Relaxed structures from a DFT study of O on S's site in free-standing monolayer PdS2 (pentagonal)

They can include metastable forms and reference structures, such as a clean host or a free molecule. Learned potentials proposed many of the starting structures, and made any amorphous part.

A slab (OPd24S47, charge +2, net moment 2 μB), relaxed in r2SCAN+rVV10:
72
Lattice="16.2222 11.0517 0 -16.2222 11.0517 0 0 0 17" pbc="T T F"
S -13.539 9.52 7.73
S 4.284 17.789 7.846
S -1.061 1.149 7.946
S -2.701 3.948 7.922
S -6.531 6.743 7.929
S -1.112 6.744 7.935
S -8.134 9.514 7.916
S -2.717 9.52 7.924
S 13.448 9.502 7.859
S -2.724 15.065 7.939
S 2.673 3.989 7.978
S 4.271 6.752 7.987
S 9.68 6.756 7.986
S 2.678 9.521 7.994
S 8.089 9.51 7.992
S -12.008 12.276 7.953
S -6.552 12.281 7.958
S -1.124 12.306 7.966
S 4.274 12.279 7.968
S 9.692 12.27 7.963
S -8.144 15.039 7.977
S 8.103 15.032 7.952
S 2.677 15.06 7.958
S -1.123 17.88 7.952
Pd -14.154 11.667 8.389
Pd -0.584 20.035 8.396
Pd -3.263 6.123 8.549
Pd -11.404 8.902 8.477
Pd 2.129 17.235 8.54
O -0.024 0.044 8.558
Pd -0.548 3.298 8.575
Pd 4.808 3.368 8.617
Pd -8.687 6.14 8.557
Pd 2.12 6.132 8.628
Pd 7.53 6.136 8.625
Pd -5.983 8.898 8.563
Pd -0.578 8.903 8.596
Pd 4.828 8.906 8.635
Pd 10.245 8.907 8.621
Pd 13.003 11.64 8.575
Pd -8.712 11.663 8.567
Pd -3.278 11.676 8.578
Pd 2.123 11.68 8.62
Pd 7.538 11.667 8.613
Pd -5.985 14.431 8.598
Pd 4.83 14.439 8.588
Pd 10.257 14.418 8.587
Pd -0.577 14.47 8.594
Pd -3.27 17.222 8.602
S 1.558 19.44 9.061
S -3.799 2.749 9.224
S 1.579 2.703 9.219
S -5.412 5.522 9.203
S -0.033 5.49 9.213
S -9.267 8.291 9.173
S -3.828 8.28 9.191
S -10.873 11.03 9.193
S -5.428 11.047 9.211
S -0.03 11.065 9.244
S 10.819 11.059 9.232
S -9.258 13.8 9.239
S -3.827 13.83 9.225
S 1.569 13.846 9.247
S 6.981 13.824 9.232
S -5.414 16.579 9.237
S -0.006 16.645 9.223
S 5.374 16.605 9.188
S -3.813 19.369 9.239
S 5.378 5.521 9.269
S 1.562 8.291 9.265
S 6.978 8.288 9.27
S 5.384 11.066 9.264

A slab (OPd24S47, charge +1, net moment 1 μB), relaxed in r2SCAN+rVV10:
72
Lattice="16.2222 11.0517 0 -16.2222 11.0517 0 0 0 17" pbc="T T F"
S 9.68 6.772 7.727
S -6.551 12.277 7.735
S -8.14 15.047 7.724
S -2.714 15.05 7.736
S 2.663 3.974 7.781
S -6.541 6.738 7.823
S -1.15 6.697 7.786
S 4.26 6.756 7.772
S -13.572 9.542 7.803
S -8.143 9.51 7.775
S -2.724 9.495 7.757
S 2.677 9.515 7.794
S 8.097 9.537 7.761
S 13.495 9.59 7.785
S -11.977 12.275 7.789
S -1.126 12.277 7.766
S 4.274 12.29 7.806
S 9.709 12.315 7.816
S 8.106 15.046 7.838
S 2.679 15.064 7.836
S 4.259 17.813 7.819
S -1.119 17.852 7.794
S -2.714 3.902 7.945
O -1.136 1.196 8.449
Pd 4.824 3.38 8.395
Pd 2.116 6.12 8.416
Pd 7.535 6.151 8.379
Pd -11.41 8.921 8.437
Pd -5.99 8.902 8.421
Pd -0.58 8.871 8.415
Pd 4.831 8.907 8.418
Pd 10.255 8.922 8.384
Pd -14.161 11.7 8.443
Pd -8.697 11.672 8.396
Pd -3.281 11.662 8.379
Pd 2.124 11.666 8.444
Pd 7.554 11.675 8.444
Pd -5.989 14.436 8.362
Pd -0.579 14.438 8.416
Pd -3.275 17.209 8.368
Pd -0.606 20.044 8.437
Pd -8.694 6.147 8.463
Pd -3.287 6.107 8.465
Pd 4.829 14.441 8.464
Pd 10.245 14.44 8.536
Pd 2.109 17.219 8.476
Pd -0.573 3.307 8.611
Pd 13 11.675 8.617
S 5.391 5.531 9.04
S -3.838 8.282 9.048
S 6.988 8.298 9.041
S -0.031 11.034 9.046
S -5.432 11.065 9.029
S 10.853 11.064 9.046
S -9.243 13.83 9.028
S -3.842 13.821 9.004
S -5.428 16.59 9.004
S -3.832 19.351 9.017
S -0.097 0.093 9.079
S -0.032 5.463 9.059
S -9.258 8.308 9.08
S 1.566 8.277 9.073
S -10.843 11.07 9.07
S 5.4 11.055 9.071
S 1.559 13.821 9.095
S 6.979 13.822 9.112
S -0.044 16.598 9.08
S 5.378 16.596 9.109
S 1.544 19.394 9.097
S 1.613 2.787 9.152
S -5.44 5.552 9.16
S -3.841 2.769 9.276

A slab (OPd24S47, charge +1, net moment 1 μB), relaxed in r2SCAN+rVV10:
72
Lattice="16.2222 11.0517 0 -16.2222 11.0517 0 0 0 17" pbc="T T F"
S -13.538 9.519 7.721
S 4.283 17.788 7.841
S -1.059 1.143 7.923
S -2.7 3.948 7.911
S -6.534 6.744 7.9
S -1.112 6.742 7.932
S -8.135 9.518 7.892
S -2.714 9.519 7.917
S 13.452 9.504 7.853
S -6.556 12.285 7.935
S 9.687 12.271 7.937
S 8.102 15.032 7.926
S -2.722 15.063 7.934
S -1.125 17.878 7.944
S 2.673 3.99 7.987
S 4.269 6.751 8
S 9.675 6.758 7.965
S 2.683 9.519 8.005
S 8.087 9.511 7.977
S -12.011 12.277 7.951
S -1.125 12.305 7.964
S 4.274 12.275 7.977
S -8.143 15.042 7.961
S 2.68 15.058 7.956
Pd -14.157 11.664 8.383
Pd -0.583 20.034 8.39
Pd -8.685 6.141 8.541
Pd -3.265 6.122 8.535
Pd -11.402 8.901 8.463
Pd -5.986 8.899 8.544
Pd 2.13 17.234 8.536
O -0.02 0.04 8.554
Pd -0.551 3.296 8.569
Pd 4.809 3.367 8.616
Pd 2.118 6.131 8.64
Pd 7.531 6.138 8.622
Pd -0.578 8.902 8.596
Pd 4.831 8.905 8.642
Pd 10.242 8.909 8.61
Pd 13.005 11.641 8.564
Pd -8.711 11.665 8.557
Pd -3.28 11.675 8.566
Pd 2.123 11.679 8.63
Pd 7.54 11.669 8.609
Pd -5.988 14.433 8.587
Pd 4.833 14.438 8.583
Pd 10.253 14.419 8.57
Pd -0.577 14.47 8.592
Pd -3.272 17.221 8.588
S 1.558 19.439 9.055
S -3.806 2.747 9.204
S 1.571 2.697 9.218
S -5.415 5.526 9.189
S -0.037 5.488 9.218
S -9.264 8.295 9.164
S -3.836 8.277 9.174
S -10.867 11.026 9.182
S -5.431 11.05 9.201
S -0.031 11.064 9.247
S 10.821 11.065 9.218
S -9.255 13.804 9.238
S -3.834 13.827 9.213
S 6.985 13.83 9.23
S -5.416 16.585 9.232
S -0.006 16.645 9.218
S 5.382 16.603 9.178
S -3.819 19.367 9.223
S 5.386 5.516 9.273
S 1.558 8.289 9.275
S 6.983 8.292 9.279
S 5.394 11.063 9.27
S 1.567 13.847 9.25

A slab (OPd24S47), relaxed in r2SCAN+rVV10:
72
Lattice="16.2222 11.0517 0 -16.2222 11.0517 0 0 0 17" pbc="T T F"
S -13.544 9.517 7.719
S 13.46 9.52 7.848
S 4.277 17.791 7.837
S -1.051 1.135 7.867
S -2.699 3.95 7.901
S -6.531 6.742 7.897
S -1.107 6.737 7.932
S -8.134 9.517 7.884
S -2.713 9.519 7.911
S -12.022 12.279 7.94
S -6.554 12.284 7.924
S 9.695 12.265 7.947
S -8.143 15.044 7.949
S 8.104 15.033 7.924
S -2.719 15.068 7.921
S 2.677 15.057 7.948
S -1.125 17.884 7.93
S 2.66 3.985 7.986
S 4.261 6.753 7.991
S 9.676 6.762 7.962
S 2.677 9.517 7.999
S 8.093 9.514 7.98
S -1.123 12.304 7.953
S 4.271 12.277 7.97
Pd -14.167 11.662 8.383
Pd -0.583 20.04 8.392
Pd -8.685 6.141 8.539
Pd -3.261 6.122 8.536
Pd -11.405 8.903 8.459
Pd -5.985 8.898 8.539
Pd -8.712 11.664 8.543
Pd 2.126 17.234 8.532
O -0.021 0.038 8.568
Pd -0.558 3.292 8.566
Pd 4.803 3.367 8.607
Pd 2.113 6.129 8.64
Pd 7.529 6.138 8.613
Pd -0.578 8.902 8.595
Pd 4.828 8.905 8.634
Pd 10.246 8.911 8.613
Pd 13.012 11.648 8.575
Pd -3.278 11.676 8.561
Pd 2.12 11.679 8.623
Pd 7.541 11.67 8.61
Pd -5.987 14.434 8.575
Pd 4.83 14.439 8.58
Pd 10.256 14.416 8.568
Pd -0.577 14.47 8.585
Pd -3.27 17.225 8.579
S 1.555 19.438 9.061
S 1.556 2.687 9.222
S -3.802 2.755 9.211
S -5.409 5.521 9.188
S -0.038 5.488 9.238
S -9.267 8.296 9.157
S -3.835 8.278 9.177
S -10.87 11.03 9.173
S -5.429 11.05 9.195
S 10.827 11.063 9.237
S -9.26 13.802 9.222
S -3.833 13.83 9.203
S 1.565 13.846 9.249
S 6.983 13.831 9.227
S -5.413 16.584 9.224
S -0.011 16.647 9.217
S 5.381 16.604 9.173
S -3.81 19.373 9.22
S 5.383 5.516 9.26
S 1.556 8.288 9.281
S 6.979 8.291 9.271
S -0.033 11.065 9.251
S 5.391 11.064 9.265

A slab (OPd24S47, charge +1, net moment 1 μB), relaxed in HSE06:
72
Lattice="16.2796 11.0471 0 -16.2796 11.0471 0 0 0 17" pbc="T T F"
S -13.591 9.527 7.75
S 4.29 17.785 7.836
S 2.706 4.007 7.915
S -6.56 6.74 7.93
S 9.705 6.747 7.924
S 4.279 6.758 7.929
S -8.155 9.513 7.905
S -2.725 9.508 7.939
S 2.694 9.522 7.941
S 8.114 9.506 7.916
S 13.475 9.47 7.857
S -12.043 12.263 7.933
S -6.582 12.268 7.93
S -1.145 12.291 7.945
S 4.277 12.28 7.922
S 9.71 12.283 7.913
S -8.164 15.029 7.92
S -2.736 15.045 7.918
S 8.143 15.032 7.931
S 2.691 15.052 7.924
S -1.138 17.848 7.925
S -2.695 3.944 8.009
S -1.146 6.739 7.957
S -1.116 1.183 8.304
Pd -14.184 11.683 8.406
Pd -0.609 20 8.396
O -0.04 0.069 8.529
Pd 4.838 3.375 8.547
Pd -8.72 6.141 8.534
Pd -11.448 8.899 8.457
Pd -8.74 11.663 8.541
Pd 7.56 11.665 8.544
Pd -6.013 14.422 8.55
Pd 4.844 14.436 8.54
Pd 2.135 17.222 8.505
Pd -0.518 3.337 8.638
Pd -3.29 6.122 8.589
Pd 2.137 6.147 8.57
Pd 7.556 6.136 8.551
Pd -6.009 8.896 8.555
Pd -0.578 8.902 8.581
Pd 4.846 8.909 8.562
Pd 10.26 8.897 8.558
Pd 13.011 11.608 8.586
Pd -3.296 11.668 8.562
Pd 2.129 11.678 8.567
Pd 10.284 14.421 8.585
Pd -0.585 14.455 8.557
Pd -3.293 17.201 8.56
S 1.543 19.416 9.036
S -9.312 8.294 9.138
S 5.4 16.596 9.14
S 1.647 2.761 9.198
S -5.45 5.533 9.219
S -0.007 5.526 9.211
S 5.409 5.525 9.174
S -3.859 8.283 9.188
S 1.577 8.303 9.21
S 6.994 8.293 9.185
S -10.898 11.029 9.158
S -5.449 11.052 9.188
S -0.019 11.065 9.201
S 5.411 11.064 9.181
S 10.826 11.054 9.167
S -9.293 13.812 9.18
S -3.861 13.823 9.18
S 1.564 13.84 9.192
S 6.993 13.818 9.176
S -5.439 16.574 9.175
S -0.001 16.628 9.176
S -3.873 19.338 9.194
S -3.847 2.734 9.25

A slab (OPd24S47), relaxed in HSE06:
72
Lattice="16.2796 11.0471 0 -16.2796 11.0471 0 0 0 17" pbc="T T F"
S -13.584 9.512 7.745
S 4.285 17.783 7.849
S -1.06 1.136 7.883
S -2.703 3.95 7.915
S -6.562 6.738 7.91
S -1.121 6.735 7.944
S -8.159 9.513 7.901
S -2.719 9.514 7.925
S 13.517 9.512 7.86
S -6.588 12.278 7.94
S 8.139 15.025 7.935
S -2.725 15.059 7.934
S -1.137 17.877 7.945
S 2.678 3.981 7.993
S 4.269 6.748 8.005
S 9.702 6.757 7.974
S 2.694 9.511 8.01
S 8.128 9.508 7.991
S -12.074 12.271 7.955
S -1.136 12.297 7.964
S 4.278 12.269 7.981
S 9.721 12.259 7.956
S -8.167 15.035 7.964
S 2.694 15.046 7.953
Pd -14.224 11.654 8.392
Pd -0.582 20.037 8.398
Pd -8.717 6.138 8.533
Pd -3.275 6.12 8.533
Pd -11.446 8.899 8.458
Pd -6.008 8.895 8.535
Pd -8.746 11.66 8.544
Pd 2.133 17.222 8.522
O -0.021 0.045 8.558
Pd -0.56 3.296 8.562
Pd 4.819 3.366 8.603
Pd 2.12 6.127 8.632
Pd 7.555 6.135 8.61
Pd -0.582 8.898 8.589
Pd 4.845 8.9 8.631
Pd 10.282 8.906 8.606
Pd 13.055 11.642 8.568
Pd -3.292 11.671 8.556
Pd 2.128 11.672 8.617
Pd 7.568 11.664 8.603
Pd -6.01 14.428 8.572
Pd 4.847 14.431 8.572
Pd 10.291 14.41 8.562
Pd -0.581 14.463 8.578
Pd -3.284 17.217 8.573
S 1.556 19.417 9.047
S -9.307 8.292 9.138
S 5.406 16.596 9.149
S 1.558 2.697 9.199
S -3.826 2.753 9.189
S -5.424 5.52 9.166
S -0.031 5.488 9.212
S 5.407 5.513 9.239
S -3.858 8.276 9.157
S 6.997 8.288 9.249
S -10.907 11.028 9.155
S -5.444 11.046 9.174
S -0.026 11.062 9.227
S 5.417 11.059 9.241
S 10.872 11.058 9.21
S -9.302 13.799 9.204
S -3.855 13.825 9.182
S 1.562 13.84 9.222
S 7 13.825 9.203
S -5.427 16.578 9.202
S -0.005 16.64 9.191
S -3.832 19.364 9.196
S 1.554 8.285 9.255

A slab (OPd24S47, charge +2), relaxed in HSE06:
72
Lattice="16.2796 11.0471 0 -16.2796 11.0471 0 0 0 17" pbc="T T F"
S -13.576 9.524 7.745
S 13.495 9.491 7.826
S 4.297 17.781 7.849
S -1.068 1.159 7.918
S -2.715 3.94 7.909
S -6.558 6.734 7.939
S -1.133 6.754 7.95
S -8.155 9.51 7.932
S -2.733 9.507 7.94
S -12.054 12.263 7.946
S -2.739 15.051 7.943
S -1.14 17.885 7.941
S 2.692 3.997 7.962
S 4.29 6.75 7.986
S 9.709 6.745 8.006
S 2.698 9.529 8.006
S 8.123 9.501 8.015
S -6.582 12.271 7.979
S -1.144 12.309 7.984
S 4.288 12.27 7.974
S 9.721 12.255 7.977
S -8.168 15.027 7.994
S 8.138 15.022 7.963
S 2.697 15.061 7.966
Pd -14.209 11.664 8.378
Pd -0.589 20.042 8.369
O -0.036 0.063 8.518
Pd -0.556 3.302 8.545
Pd -8.718 6.134 8.549
Pd -3.282 6.117 8.538
Pd -11.443 8.899 8.471
Pd 13.041 11.633 8.526
Pd 2.135 17.231 8.517
Pd 4.825 3.367 8.596
Pd 2.132 6.136 8.601
Pd 7.557 6.128 8.628
Pd -6.005 8.89 8.566
Pd -0.584 8.904 8.591
Pd 4.847 8.903 8.631
Pd 10.282 8.899 8.613
Pd -8.744 11.657 8.569
Pd -3.297 11.669 8.578
Pd 2.131 11.681 8.613
Pd 7.564 11.658 8.609
Pd -6.009 14.422 8.605
Pd 4.849 14.433 8.579
Pd 10.296 14.407 8.576
Pd -0.586 14.47 8.583
Pd -3.285 17.215 8.582
S 1.553 19.427 9.017
S -0.023 5.486 9.147
S -9.303 8.283 9.147
S -3.816 2.739 9.196
S 1.579 2.718 9.161
S -5.431 5.512 9.186
S 5.4 5.516 9.248
S -3.851 8.27 9.19
S 1.563 8.293 9.223
S -10.913 11.029 9.177
S -5.448 11.038 9.206
S 10.866 11.047 9.207
S -0.027 11.066 9.209
S -9.3 13.792 9.223
S -3.848 13.825 9.218
S 1.565 13.849 9.208
S 7.004 13.814 9.208
S -5.426 16.57 9.224
S 5.399 16.601 9.17
S -0.009 16.651 9.17
S -3.825 19.367 9.205
S 6.997 8.278 9.253
S 5.408 11.064 9.255

A slab (OPd24S47, charge -1, net moment 1 μB), relaxed in r2SCAN+rVV10:
72
Lattice="16.2222 11.0517 0 -16.2222 11.0517 0 0 0 17" pbc="T T F"
S -13.542 9.522 7.684
S -1.062 1.154 7.82
S 13.448 9.536 7.772
S 4.276 17.803 7.805
S -2.708 3.954 7.871
S -6.527 6.746 7.86
S -1.105 6.738 7.933
S 9.67 6.759 7.949
S -8.127 9.523 7.86
S -2.711 9.511 7.894
S -12 12.302 7.935
S -6.545 12.291 7.888
S -1.124 12.286 7.938
S 9.692 12.262 7.933
S 2.678 15.044 7.924
S 8.101 15.031 7.898
S -2.725 15.051 7.875
S -1.144 17.863 7.875
S 2.662 3.992 8.015
S 2.679 9.51 8.039
S 8.082 9.519 7.995
S 4.272 12.276 7.995
S -8.148 15.054 7.96
S 4.267 6.761 8.057
Pd -14.16 11.673 8.345
Pd -0.595 20.029 8.325
Pd -11.392 8.919 8.424
O -0.025 0.052 8.486
Pd -0.57 3.299 8.542
Pd -8.682 6.145 8.501
Pd -3.264 6.122 8.517
Pd -5.982 8.901 8.511
Pd -8.701 11.67 8.527
Pd -3.281 11.666 8.537
Pd 13.006 11.659 8.535
Pd 10.254 14.417 8.543
Pd -3.277 17.208 8.525
Pd 2.118 17.231 8.479
Pd 4.818 3.377 8.624
Pd 7.531 6.146 8.638
Pd -0.581 8.898 8.602
Pd 10.243 8.909 8.589
Pd 2.118 11.677 8.639
Pd 7.54 11.677 8.619
Pd -5.989 14.436 8.559
Pd 4.836 14.445 8.57
Pd -0.58 14.456 8.559
Pd 2.113 6.133 8.68
Pd 4.833 8.914 8.684
S 1.556 19.447 9.006
S -9.254 8.298 9.129
S -10.856 11.038 9.149
S -0.022 16.636 9.148
S 5.382 16.616 9.135
S -3.803 19.372 9.138
S 1.544 2.686 9.216
S -3.805 2.759 9.186
S -5.416 5.522 9.16
S -0.048 5.483 9.237
S -3.839 8.276 9.158
S -5.436 11.052 9.172
S -0.041 11.062 9.247
S 10.829 11.058 9.22
S -9.248 13.802 9.236
S -3.833 13.824 9.168
S 6.989 13.845 9.221
S 1.568 13.854 9.236
S -5.421 16.583 9.219
S 5.394 5.52 9.311
S 1.549 8.292 9.316
S 6.989 8.298 9.306
S 5.397 11.076 9.296

A slab (OPd24S47, charge -1, net moment 1 μB), relaxed in HSE06:
72
Lattice="16.2796 11.0471 0 -16.2796 11.0471 0 0 0 17" pbc="T T F"
S 13.523 9.564 7.73
S -1.15 17.779 7.831
S -1.034 1.198 7.887
S 9.69 6.739 7.884
S -13.573 9.508 7.85
S 8.113 9.523 7.925
S -2.724 15.02 7.891
S 2.702 15.041 7.941
S 4.282 17.803 7.908
S -2.718 3.968 7.98
S 2.68 3.992 8.015
S -6.56 6.74 8.002
S -1.132 6.739 8.006
S 4.269 6.75 7.991
S -8.158 9.504 7.998
S -2.73 9.498 7.989
S 2.689 9.509 7.993
S -12.061 12.276 8.009
S -6.593 12.259 7.971
S -1.151 12.253 7.952
S 4.277 12.275 7.964
S 9.723 12.274 7.953
S -8.177 15.026 7.951
S 8.141 15.034 7.977
Pd -14.224 11.684 8.428
Pd -0.583 19.983 8.351
Pd -11.433 8.917 8.55
Pd 10.275 8.894 8.491
Pd 13.061 11.658 8.54
Pd -0.573 14.418 8.549
Pd -3.292 17.18 8.46
Pd 2.122 17.211 8.525
O 0.005 0.15 8.56
Pd -0.57 3.336 8.602
Pd 4.823 3.378 8.623
Pd -8.717 6.136 8.603
Pd -3.281 6.125 8.619
Pd 2.125 6.141 8.646
Pd 7.552 6.139 8.565
Pd -6.007 8.896 8.626
Pd -0.582 8.896 8.626
Pd 4.845 8.903 8.601
Pd -8.746 11.66 8.605
Pd -3.303 11.656 8.585
Pd 2.129 11.669 8.6
Pd 7.568 11.668 8.585
Pd -6.021 14.422 8.558
Pd 4.85 14.431 8.578
Pd 10.29 14.411 8.611
S -3.827 19.365 9.011
S -5.441 16.585 9.139
S -0.039 16.59 9.116
S 1.564 19.396 9.116
S -3.829 2.748 9.238
S 1.554 2.72 9.223
S 5.413 5.532 9.234
S -9.296 8.282 9.242
S -3.857 8.279 9.249
S 7.003 8.295 9.193
S -10.905 11.048 9.235
S 10.885 11.029 9.153
S -5.451 11.055 9.234
S -0.023 11.057 9.228
S 5.417 11.058 9.217
S -9.299 13.812 9.225
S -3.864 13.824 9.166
S 1.571 13.831 9.203
S 6.999 13.818 9.223
S 5.396 16.59 9.188
S -5.426 5.512 9.253
S -0.018 5.516 9.27
S 1.565 8.295 9.263

A slab (OPd24S47, charge -2), relaxed in r2SCAN+rVV10:
72
Lattice="16.2222 11.0517 0 -16.2222 11.0517 0 0 0 17" pbc="T T F"
S -13.542 9.532 7.623
S 13.436 9.548 7.684
S -1.071 1.157 7.769
S -2.711 3.95 7.814
S -6.519 6.75 7.816
S -8.12 9.534 7.828
S -2.735 15.037 7.803
S 4.282 17.813 7.763
S -1.156 17.86 7.808
S -1.102 6.731 7.923
S -2.711 9.502 7.851
S -6.538 12.298 7.869
S -1.126 12.274 7.914
S 9.689 12.257 7.911
S 2.675 15.034 7.876
S 8.1 15.03 7.863
S 2.665 3.992 8.042
S 9.663 6.756 7.952
S 8.073 9.519 8.018
S -11.985 12.318 7.96
S 4.278 12.273 8.015
S -8.153 15.059 7.984
S 4.273 6.763 8.142
S 2.678 9.498 8.066
Pd -0.604 20.024 8.238
Pd -14.15 11.669 8.318
O -0.03 0.047 8.411
Pd -11.38 8.928 8.377
Pd 2.12 17.229 8.411
Pd -0.579 3.294 8.505
Pd -3.266 6.116 8.478
Pd -8.676 6.151 8.455
Pd -5.973 8.908 8.472
Pd -8.69 11.674 8.525
Pd -3.28 11.657 8.503
Pd 13.005 11.665 8.484
Pd -5.98 14.443 8.542
Pd -0.586 14.447 8.502
Pd 10.259 14.419 8.501
Pd 4.843 14.451 8.544
Pd -3.277 17.197 8.464
Pd -0.586 8.888 8.593
Pd 10.247 8.913 8.565
Pd 2.12 11.672 8.643
Pd 7.543 11.684 8.627
Pd 4.834 3.378 8.663
Pd 2.114 6.126 8.724
Pd 7.535 6.151 8.68
Pd 4.84 8.921 8.737
S 1.546 19.455 8.919
S -3.802 2.758 9.135
S -5.424 5.522 9.127
S -9.243 8.303 9.087
S -3.836 8.269 9.114
S -10.842 11.032 9.14
S -3.824 13.82 9.115
S -0.024 16.635 9.067
S 5.385 16.627 9.085
S -3.794 19.37 9.052
S 1.529 2.678 9.204
S -0.063 5.47 9.23
S -5.443 11.051 9.161
S -0.049 11.059 9.231
S 10.827 11.057 9.203
S 1.564 13.865 9.195
S 6.997 13.862 9.205
S -5.422 16.583 9.222
S 1.539 8.293 9.337
S 7.001 8.306 9.35
S 5.404 11.091 9.322
S -9.23 13.801 9.267
S 5.406 5.519 9.377

A slab (OPd24S47, charge -2, net moment 2 μB), relaxed in r2SCAN+rVV10:
72
Lattice="16.2222 11.0517 0 -16.2222 11.0517 0 0 0 17" pbc="T T F"
S -13.536 9.522 7.666
S -1.077 1.163 7.833
S -8.127 9.517 7.839
S 13.427 9.546 7.785
S 4.276 17.793 7.814
S -2.72 3.963 7.895
S -6.521 6.745 7.885
S -2.718 9.517 7.919
S -11.99 12.301 7.922
S -6.533 12.295 7.897
S 2.68 15.043 7.948
S 8.098 15.022 7.911
S -8.15 15.055 7.946
S -2.735 15.057 7.891
S -1.147 17.866 7.905
S 2.659 3.995 8.025
S -1.108 6.74 7.971
S 9.676 6.764 7.977
S 8.077 9.515 8.01
S -1.122 12.289 7.984
S 4.272 12.267 8.022
S 9.695 12.263 7.973
S 4.266 6.756 8.079
S 2.679 9.51 8.068
Pd -14.155 11.676 8.333
Pd -0.601 20.042 8.312
Pd -11.387 8.918 8.409
O -0.049 0.066 8.489
Pd -8.674 6.135 8.515
Pd -5.98 8.902 8.52
Pd -8.686 11.661 8.52
Pd 2.114 17.236 8.492
Pd -0.573 3.308 8.556
Pd 4.821 3.374 8.619
Pd -3.267 6.128 8.551
Pd -0.577 8.904 8.632
Pd 10.242 8.911 8.616
Pd -3.281 11.671 8.568
Pd 12.999 11.668 8.563
Pd -5.987 14.438 8.566
Pd 4.84 14.443 8.587
Pd 10.255 14.418 8.571
Pd -0.575 14.467 8.583
Pd -3.28 17.213 8.553
Pd 2.111 6.134 8.706
Pd 7.54 6.141 8.655
Pd 4.836 8.91 8.705
Pd 2.116 11.679 8.673
Pd 7.548 11.67 8.653
S 1.552 19.455 8.976
S -9.249 8.3 9.113
S -10.856 11.039 9.133
S 5.375 16.618 9.149
S 1.543 2.684 9.21
S -3.806 2.766 9.216
S -5.418 5.524 9.19
S -3.843 8.286 9.186
S -5.439 11.055 9.188
S -9.241 13.8 9.217
S -3.837 13.833 9.188
S 6.993 13.843 9.24
S -5.423 16.585 9.246
S -0.033 16.651 9.187
S -3.804 19.379 9.162
S -0.058 5.484 9.273
S 5.391 5.514 9.324
S 1.55 8.29 9.334
S 6.993 8.293 9.321
S -0.052 11.067 9.297
S 5.391 11.073 9.323
S 10.826 11.059 9.263
S 1.568 13.856 9.25

A slab (OPd24S47, charge -2), relaxed in HSE06:
72
Lattice="16.2796 11.0471 0 -16.2796 11.0471 0 0 0 17" pbc="T T F"
S -13.576 9.521 7.67
S 13.496 9.539 7.675
S -1.076 1.154 7.771
S -2.717 3.952 7.83
S -2.734 15.026 7.804
S -1.167 17.85 7.821
S 4.295 17.808 7.826
S -6.552 6.746 7.862
S -1.12 6.73 7.928
S 9.691 6.749 7.923
S -8.143 9.525 7.88
S -2.717 9.495 7.875
S -6.569 12.285 7.878
S -1.141 12.265 7.921
S 9.713 12.259 7.916
S 2.701 15.027 7.918
S 8.134 15.029 7.91
S 2.685 3.989 8.031
S 8.107 9.52 8.002
S -12.029 12.312 7.984
S 4.288 12.276 8.046
S -8.174 15.049 7.977
S 4.286 6.766 8.127
S 2.699 9.5 8.071
Pd -0.607 20.018 8.244
Pd -14.2 11.663 8.328
O -0.038 0.056 8.404
Pd -11.415 8.929 8.416
Pd -3.291 17.188 8.442
Pd 2.125 17.219 8.431
Pd -0.58 3.295 8.486
Pd -8.707 6.149 8.496
Pd -3.277 6.115 8.486
Pd -5.996 8.903 8.496
Pd 10.28 8.907 8.523
Pd -8.72 11.672 8.533
Pd -3.294 11.652 8.499
Pd 13.051 11.657 8.46
Pd -6.005 14.434 8.52
Pd -0.589 14.438 8.5
Pd 10.295 14.413 8.511
Pd 4.854 3.384 8.645
Pd 7.564 6.15 8.642
Pd -0.587 8.885 8.582
Pd 2.127 11.67 8.643
Pd 7.571 11.68 8.62
Pd 4.865 14.448 8.577
Pd 2.127 6.127 8.691
Pd 4.86 8.92 8.716
S 1.545 19.441 8.923
S -0.025 16.623 9.046
S -3.821 19.363 9.002
S -3.822 2.752 9.111
S -5.431 5.518 9.128
S -9.278 8.303 9.116
S -3.854 8.269 9.112
S -10.869 11.041 9.142
S -5.453 11.053 9.144
S -3.847 13.819 9.082
S 5.415 16.621 9.115
S 1.533 2.695 9.17
S -0.046 5.469 9.185
S 10.874 11.046 9.153
S -0.042 11.051 9.201
S -9.267 13.806 9.239
S 1.56 13.858 9.188
S 7.02 13.85 9.212
S -5.441 16.579 9.168
S 5.438 5.527 9.33
S 1.542 8.29 9.298
S 7.023 8.304 9.299
S 5.436 11.083 9.304

A slab (OPd24S47), relaxed in HSE06:
72
Lattice="16.2796 11.0471 0 -16.2796 11.0471 0 0 0 17" pbc="T T F"
S -13.583 9.515 7.74
S 4.286 17.785 7.844
S -1.055 1.137 7.874
S -2.7 3.952 7.904
S -6.56 6.742 7.897
S -1.118 6.74 7.931
S -8.157 9.518 7.891
S -2.717 9.52 7.918
S 13.521 9.514 7.869
S -6.586 12.283 7.94
S 8.14 15.027 7.927
S -2.723 15.065 7.946
S 2.681 3.984 7.985
S 4.274 6.753 8.005
S 9.703 6.76 7.988
S 2.697 9.516 8.011
S 8.129 9.51 8
S -12.073 12.274 7.951
S -1.134 12.303 7.967
S 4.281 12.272 7.986
S 9.722 12.26 7.955
S -8.165 15.04 7.972
S 2.696 15.05 7.956
S -1.136 17.882 7.96
Pd -14.223 11.657 8.385
Pd -0.578 20.042 8.404
Pd -8.713 6.141 8.524
Pd -3.271 6.124 8.521
Pd -11.444 8.901 8.451
Pd -6.007 8.898 8.527
Pd -8.743 11.663 8.542
Pd 2.135 17.226 8.523
O -0.016 0.048 8.553
Pd -0.558 3.299 8.551
Pd 4.82 3.369 8.602
Pd 2.123 6.13 8.623
Pd 7.555 6.138 8.619
Pd -0.58 8.903 8.584
Pd 4.847 8.905 8.637
Pd 10.285 8.911 8.613
Pd 13.059 11.646 8.564
Pd -3.29 11.675 8.558
Pd 2.13 11.676 8.621
Pd 7.569 11.667 8.607
Pd -6.008 14.432 8.58
Pd 4.85 14.435 8.572
Pd 10.294 14.413 8.553
Pd -0.579 14.468 8.585
Pd -3.283 17.222 8.587
S 1.561 19.423 9.049
S -9.304 8.295 9.127
S -3.856 8.279 9.145
S -10.905 11.029 9.149
S 5.41 16.6 9.144
S 1.559 2.7 9.19
S -3.822 2.758 9.18
S -5.421 5.524 9.152
S -0.029 5.492 9.198
S 5.406 5.516 9.243
S -5.442 11.048 9.171
S -0.025 11.065 9.227
S 5.419 11.064 9.249
S 10.876 11.064 9.211
S -9.301 13.8 9.208
S -3.853 13.827 9.191
S 1.566 13.844 9.226
S 7.004 13.83 9.201
S -5.426 16.582 9.217
S 0 16.644 9.201
S -3.83 19.371 9.208
S 1.554 8.287 9.25
S 6.999 8.292 9.26
